Relaxed crystal structures

AuAl2 (Fm-3m), relaxed in PBE:
{"group": "Fm-3m", "cell": {"a": 6.061}, "sites": [["Au", "4a", 0, 0, 0], ["Al", "8c", 0.25, 0.25, 0.25]]}

La2Au (Pnma), relaxed in PBE:
{"group": "Pnma", "cell": {"a": 7.485, "b": 5.18, "c": 9.534}, "sites": [["La", "4c", 0.8491, 0.25, 0.0892], ["La", "4c", 0.9971, 0.25, 0.6744], ["Au", "4c", 0.2593, 0.25, 0.0937]]}

K2Au (I4/mcm), relaxed in PBE:
{"group": "I4/mcm", "cell": {"a": 8.153, "c": 7.565}, "sites": [["Au", "4a", 0, 0, 0.25], ["K", "8h", 0.1944, 0.6944, 0]]}

Ba2PtAu (Amm2), relaxed in PBE:
{"group": "Amm2", "cell": {"a": 4.8, "b": 4.452, "c": 12.004}, "sites": [["Ba", "2a", 0, 0, 0.14], ["Ba", "2b", 0.5, 0, 0.8665], ["Au", "2a", 0, 0, 0.4282], ["Pt", "2b", 0.5, 0, 0.5814]]}

CsBa2PtAu2 (Cmcm), relaxed in PBE:
{"group": "Cmcm", "cell": {"a": 4.644, "b": 38.104, "c": 4.767}, "sites": [["Au", "4c", 0, 0.4765, 0.25], ["Ba", "4c", 0, 0.047, 0.25], ["Ba", "4c", 0, 0.3834, 0.25], ["Pt", "4c", 0, 0.1284, 0.25], ["Au", "4c", 0, 0.8233, 0.25], ["Cs", "4c", 0, 0.7105, 0.25]]}

CsBa2Au3 (Cmcm), relaxed in PBE:
{"group": "Cmcm", "cell": {"a": 4.639, "b": 38.637, "c": 4.954}, "sites": [["Au", "4c", 0, 0.4749, 0.25], ["Ba", "4c", 0, 0.0427, 0.25], ["Ba", "4c", 0, 0.3845, 0.25], ["Au", "4c", 0, 0.1313, 0.25], ["Au", "4c", 0, 0.8237, 0.25], ["Cs", "4c", 0, 0.711, 0.25]]}

Cs2Ba8Pt3Au7 (Amm2), relaxed in PBE:
{"group": "Amm2", "cell": {"a": 4.874, "b": 4.518, "c": 62.816}, "sites": [["Cs", "2b", 0.5, 0, 0.5235], ["Au", "2a", 0, 0, 0.0455], ["Au", "2b", 0.5, 0, 0.0738], ["Ba", "2a", 0, 0, 0.5838], ["Ba", "2b", 0.5, 0, 0.1301], ["Au", "2a", 0, 0, 0.6395], ["Pt", "2b", 0.5, 0, 0.6694], ["Ba", "2a", 0, 0, 0.1804], ["Ba", "2b", 0.5, 0, 0.7232], ["Au", "2a", 0, 0, 0.2348], ["Pt", "2b", 0.5, 0, 0.2635], ["Ba", "2a", 0, 0, 0.7746], ["Ba", "2b", 0.5, 0, 0.3174], ["Au", "2a", 0, 0, 0.8291], ["Pt", "2b", 0.5, 0, 0.8581], ["Ba", "2a", 0, 0, 0.3688], ["Ba", "2b", 0.5, 0, 0.9113], ["Au", "2a", 0, 0, 0.4234], ["Au", "2b", 0.5, 0, 0.4504], ["Cs", "2a", 0, 0, 0.9724]]}
